Relaxed structures: TiMo5Ge2

Hydrostatic pressure was applied to TiMo5Ge2. The atoms and the lattice relaxed at each pressure.

TiMo5Ge2 (P-4m2), relaxed in PBEsol (VASP):
{"group": "P-4m2", "cell": {"a": 4.932, "c": 4.864}, "sites": [["Ge", "2g", 0, 0.5, 0.244], ["Mo", "1d", 0, 0, 0.5], ["Mo", "4k", 0.2509, 0.5, 0.7469], ["Ti", "1a", 0, 0, 0]]}

TiMo5Ge2 (P-4m2), at 4 GPa, relaxed in r2SCAN (VASP):
{"group": "P-4m2", "cell": {"a": 4.937, "c": 4.866}, "sites": [["Ge", "2g", 0, 0.5, 0.244], ["Mo", "1d", 0, 0, 0.5], ["Mo", "4k", 0.251, 0.5, 0.747], ["Ti", "1a", 0, 0, 0]]}

TiMo5Ge2 (P-4m2), at 4 GPa, relaxed in PBEsol (VASP):
{"group": "P-4m2", "cell": {"a": 4.905, "c": 4.837}, "sites": [["Ge", "2g", 0, 0.5, 0.244], ["Mo", "1d", 0, 0, 0.5], ["Mo", "4k", 0.2508, 0.5, 0.747], ["Ti", "1a", 0, 0, 0]]}

TiMo5Ge2 (P-4m2), at 8 GPa, relaxed in r2SCAN (VASP):
{"group": "P-4m2", "cell": {"a": 4.911, "c": 4.841}, "sites": [["Ge", "2g", 0, 0.5, 0.244], ["Mo", "1d", 0, 0, 0.5], ["Mo", "4k", 0.2509, 0.5, 0.7471], ["Ti", "1a", 0, 0, 0]]}

TiMo5Ge2 (P-4m2), at 8 GPa, relaxed in PBEsol (VASP):
{"group": "P-4m2", "cell": {"a": 4.88, "c": 4.812}, "sites": [["Ge", "2g", 0, 0.5, 0.244], ["Mo", "1d", 0, 0, 0.5], ["Mo", "4k", 0.2507, 0.5, 0.7471], ["Ti", "1a", 0, 0, 0]]}

TiMo5Ge2 (P-4m2), at 12 GPa, relaxed in r2SCAN (VASP):
{"group": "P-4m2", "cell": {"a": 4.888, "c": 4.818}, "sites": [["Ge", "2g", 0, 0.5, 0.244], ["Mo", "1d", 0, 0, 0.5], ["Mo", "4k", 0.2508, 0.5, 0.7472], ["Ti", "1a", 0, 0, 0]]}

TiMo5Ge2 (P-4m2), at 12 GPa, relaxed in PBEsol (VASP):
{"group": "P-4m2", "cell": {"a": 4.857, "c": 4.789}, "sites": [["Ge", "2g", 0, 0.5, 0.244], ["Mo", "1d", 0, 0, 0.5], ["Mo", "4k", 0.2506, 0.5, 0.7472], ["Ti", "1a", 0, 0, 0]]}
